Relaxed structures: Fm-3m Ag(111) on F-43m ZnS(111)A

7 cells of Ag(111) on 4 of ZnS(111)A, with [3-1-2] along [10-1]; the film is strained by −0.6% and −0.6% in the plane and +0.6% along its normal. The learned potential PET-MAD placed the film on the substrate, for up to three pairs of terminations. DFT then relaxed up to 6 Å on each side of the interface, with the rest of the substrate held and the rest of the film rigid, and the same atoms of each slab alone.

The slab of F-43m ZnS(111)A alone (32 S and 32 Zn atoms), relaxed in r2SCAN+rVV10:
64
Lattice="7.595 0 0 -3.7975 6.5775 0 0 0 35.84" pbc="T T F"
Zn -0.002 6.574 6.573
S 3.798 4.388 7.306
S 1.969 1.057 7.391
S 5.622 1.058 7.383
S 0.003 4.468 7.404
Zn -0.002 2.191 7.974
Zn 3.796 2.352 8.286
Zn -2.036 5.405 8.291
Zn 2.04 5.409 8.289
S 0 2.194 10.381
S 3.797 2.2 10.585
S -1.904 5.479 10.59
S 1.905 5.481 10.587
Zn 0.001 0.033 11.301
Zn 3.798 0.003 11.307
Zn -1.873 3.274 11.3
Zn 1.873 3.276 11.299
S 0 0 13.626
S 3.798 0 13.626
S -1.899 3.289 13.626
S 1.899 3.289 13.626
Zn 1.899 1.096 14.401
Zn 5.696 1.096 14.401
Zn 0 4.385 14.401
Zn 3.797 4.385 14.401
S 1.899 1.096 16.727
S 5.696 1.096 16.727
S 0 4.385 16.727
S 3.797 4.385 16.727
Zn 0 2.192 17.502
Zn 3.797 2.192 17.502
Zn -1.899 5.481 17.502
Zn 1.899 5.481 17.502
S 0 2.192 19.827
S 3.797 2.192 19.827
S -1.899 5.481 19.827
S 1.899 5.481 19.827
Zn 0 0 20.602
Zn 3.798 0 20.602
Zn -1.899 3.289 20.602
Zn 1.899 3.289 20.602
S 0 0 22.928
S 3.798 0 22.928
S -1.899 3.289 22.928
S 1.899 3.289 22.928
Zn 1.899 1.096 23.703
Zn 5.696 1.096 23.703
Zn 0 4.385 23.703
Zn 3.797 4.385 23.703
S 1.894 1.09 26.02
S 5.702 1.091 26.02
S 0.001 4.381 26.036
S 3.798 4.389 26.02
Zn 3.797 2.191 26.745
Zn 0 2.175 26.849
Zn -1.91 5.485 26.849
Zn 1.912 5.486 26.847
S 3.801 2.192 29.123
S 0.002 2.034 29.168
S -2.033 5.559 29.169
S 2.041 5.56 29.167
Zn -1.783 3.354 29.267
Zn 1.787 3.354 29.264
Zn 0.004 6.445 29.265

The slab of F-43m ZnS(111)A alone (32 S and 32 Zn atoms), relaxed in r2SCAN+rVV10:
64
Lattice="7.595 0 0 -3.7975 6.5775 0 0 0 38.4" pbc="T T F"
S 1.9 1.062 7.099
S -0.032 4.409 7.101
S 3.834 4.409 7.1
Zn 0.385 2.419 8.033
Zn 3.415 2.419 8.031
Zn 1.9 5.043 8.031
Zn -1.897 5.488 7.974
S -0.017 2.185 10.297
S 3.81 2.186 10.295
S -1.898 5.483 10.319
S 1.898 5.5 10.296
Zn -1.901 3.311 11.075
Zn 1.896 3.291 11.087
Zn -3.78 6.568 11.076
Zn -0.018 6.57 11.075
S 0 0 13.404
S 3.798 0 13.404
S -1.899 3.289 13.404
S 1.899 3.289 13.404
Zn 1.899 1.096 14.179
Zn 5.696 1.096 14.179
Zn 0 4.385 14.179
Zn 3.797 4.385 14.179
S 1.899 1.096 16.505
S 5.696 1.096 16.505
S 0 4.385 16.505
S 3.797 4.385 16.505
Zn 0 2.192 17.28
Zn 3.797 2.192 17.28
Zn -1.899 5.481 17.28
Zn 1.899 5.481 17.28
S 0 2.192 19.606
S 3.797 2.192 19.606
S -1.899 5.481 19.606
S 1.899 5.481 19.606
Zn 0 0 20.381
Zn 3.798 0 20.381
Zn -1.899 3.289 20.381
Zn 1.899 3.289 20.381
S 0 0 22.706
S 3.798 0 22.706
S -1.899 3.289 22.706
S 1.899 3.289 22.706
Zn 1.899 1.096 23.481
Zn 5.696 1.096 23.481
Zn 0 4.385 23.481
Zn 3.797 4.385 23.481
S 1.964 1.133 25.822
S 5.633 1.132 25.822
S 3.798 4.31 25.822
S 0.001 4.384 25.764
Zn 0.001 2.179 26.462
Zn -1.91 5.487 26.462
Zn 1.911 5.487 26.462
Zn 3.799 2.191 26.949
S 0.002 2.192 28.77
S -1.897 5.482 28.77
S 1.903 5.482 28.771
Zn 0.002 0 28.992
S 3.8 2.194 29.408
Zn -1.662 3.424 29.886
Zn 1.668 3.423 29.886
Zn 0.003 6.309 29.884
S 0.003 4.387 31.327
